Relaxed structures from a DFT study of atomic B adsorbed on Si-terminated NbSi2(10-12)

They can include metastable forms and reference structures, such as a clean host or a free molecule. Learned potentials proposed many of the starting structures, and made any amorphous part.

A slab (BNb27Si60), relaxed in rev-vdW-DF2 with the first 45 atoms held:
88
Lattice="14.3393 0 0 -4.658 10.7008 0 0 0 20" pbc="T T F"
Si 10.837 1.617 6
Si 6.56 2.243 6.037
Si -0.275 5.184 6
Si 9.787 5.81 6.037
Si 2.952 8.751 6
Si -1.325 9.377 6.037
Si 13.782 0.504 6.487
Si 2.67 4.071 6.487
Si 5.897 7.638 6.487
Nb 8.364 0.541 6.881
Si 4.105 1.081 6.863
Nb 11.592 4.108 6.881
Si 7.332 4.648 6.863
Nb 0.479 7.674 6.881
Si 10.559 8.215 6.863
Nb 0.284 2.986 7.313
Nb 3.511 6.553 7.313
Nb 6.738 10.12 7.313
Nb 1.702 0.082 7.744
Nb 4.929 3.648 7.744
Nb 8.156 7.215 7.744
Si 9.119 3.031 7.763
Si -1.993 6.598 7.763
Si 1.234 10.165 7.763
Si 12.238 1.901 8.138
Si 1.126 5.468 8.138
Si 4.353 9.035 8.138
Si 6.803 2.023 8.588
Si 2.526 2.649 8.626
Si 10.03 5.59 8.588
Si 5.753 6.216 8.626
Si -1.082 9.157 8.588
Si 8.981 9.783 8.626
Si 9.748 0.911 9.076
Si -1.364 4.478 9.076
Si 1.863 8.045 9.076
Nb 4.331 0.947 9.47
Si 0.071 1.487 9.451
Nb 7.558 4.514 9.47
Si 3.298 5.054 9.451
Nb 10.785 8.081 9.47
Si 6.525 8.621 9.451
Nb 10.589 3.393 9.901
Nb -0.523 6.96 9.901
Nb 2.704 10.526 9.901
Nb 12.009 0.484 10.314
Si 5.091 3.433 10.342
Nb 0.888 4.062 10.315
Si 8.318 7.041 10.325
Nb 4.127 7.626 10.317
Si -2.803 10.56 10.325
Si 8.229 2.282 10.723
Si 11.471 5.881 10.718
Si 0.331 9.443 10.713
Si 12.834 3.065 11.176
Si 1.72 6.631 11.18
Si 4.948 10.2 11.182
Si 2.722 2.434 11.267
Si 5.96 5.993 11.252
Si 9.188 9.547 11.272
Si 9.066 4.91 11.38
Si 5.72 1.353 11.716
Si -2.189 8.46 11.713
Nb 3.539 4.953 12.042
Nb 6.763 8.525 12.04
Nb 0.297 1.375 12.05
Si 10.465 1.914 12.207
Si -0.664 5.456 12.22
Si 2.552 9.043 12.203
Nb 3.363 0.208 12.407
Nb 6.662 3.825 12.44
Nb 9.787 7.278 12.467
Nb 7.968 0.874 12.891
Nb 11.132 4.48 12.891
Nb 0.075 8.014 12.859
Si 12.252 0.229 12.963
Si 1.147 3.796 12.956
Si 4.312 7.377 12.961
Si 4.228 2.661 13.209
Si -3.685 9.756 13.223
B 8.805 5.064 13.335
Si 7.265 6.349 13.341
Si 12.76 2.591 13.571
Si 1.695 6.167 13.581
Si -2.176 6.885 13.617
Si 4.899 9.706 13.583
Si 1.031 10.434 13.615
Si 8.914 3.103 13.788

A slab (BNb27Si60), relaxed in rev-vdW-DF2 with the first 45 atoms held:
88
Lattice="14.3393 0 0 -4.658 10.7008 0 0 0 20" pbc="T T F"
Si 10.837 1.617 6
Si 6.56 2.243 6.037
Si -0.275 5.184 6
Si 9.787 5.81 6.037
Si 2.952 8.751 6
Si -1.325 9.377 6.037
Si 13.782 0.504 6.487
Si 2.67 4.071 6.487
Si 5.897 7.638 6.487
Nb 8.364 0.541 6.881
Si 4.105 1.081 6.863
Nb 11.592 4.108 6.881
Si 7.332 4.648 6.863
Nb 0.479 7.674 6.881
Si 10.559 8.215 6.863
Nb 0.284 2.986 7.313
Nb 3.511 6.553 7.313
Nb 6.738 10.12 7.313
Nb 1.702 0.082 7.744
Nb 4.929 3.648 7.744
Nb 8.156 7.215 7.744
Si 9.119 3.031 7.763
Si -1.993 6.598 7.763
Si 1.234 10.165 7.763
Si 12.238 1.901 8.138
Si 1.126 5.468 8.138
Si 4.353 9.035 8.138
Si 6.803 2.023 8.588
Si 2.526 2.649 8.626
Si 10.03 5.59 8.588
Si 5.753 6.216 8.626
Si -1.082 9.157 8.588
Si 8.981 9.783 8.626
Si 9.748 0.911 9.076
Si -1.364 4.478 9.076
Si 1.863 8.045 9.076
Nb 4.331 0.947 9.47
Si 0.071 1.487 9.451
Nb 7.558 4.514 9.47
Si 3.298 5.054 9.451
Nb 10.785 8.081 9.47
Si 6.525 8.621 9.451
Nb 10.589 3.393 9.901
Nb -0.523 6.96 9.901
Nb 2.704 10.526 9.901
Nb 11.999 0.489 10.302
Si 5.108 3.436 10.335
Nb 0.883 4.059 10.319
Si 8.302 6.991 10.321
Nb 4.116 7.622 10.31
Si -2.809 10.553 10.316
Si 8.229 2.3 10.718
Si 11.445 5.872 10.709
Si 0.337 9.434 10.722
Si 2.834 2.462 10.996
Si 12.841 3.042 11.165
Si 1.729 6.608 11.207
Si 4.956 10.189 11.169
Si 5.93 5.983 11.283
Si 9.184 9.588 11.259
Si 5.716 1.301 11.681
Si 8.938 4.894 11.708
Si -2.172 8.484 11.72
Nb 6.769 8.511 12.049
Nb 0.406 1.411 12.087
Nb 3.491 4.848 12.085
Si 10.471 1.889 12.207
Si -0.705 5.507 12.168
Si 2.583 9.018 12.213
Nb 3.304 0.285 12.432
Nb 6.601 3.752 12.431
Nb 9.806 7.351 12.392
Si 12.329 0.282 12.94
Nb 7.953 0.874 12.867
Nb 11.199 4.452 12.862
Si 4.378 7.31 12.944
Nb 0.083 8.007 12.865
B 2.541 2.444 13.011
Si 1.05 3.853 13.03
Si 7.429 6.19 13.225
Si -3.702 9.733 13.241
Si 4.494 2.576 13.447
Si 12.943 2.736 13.587
Si 8.945 3.28 13.602
Si 1.661 6.162 13.628
Si -2.211 6.869 13.614
Si 4.928 9.733 13.563
Si 1.003 10.424 13.598
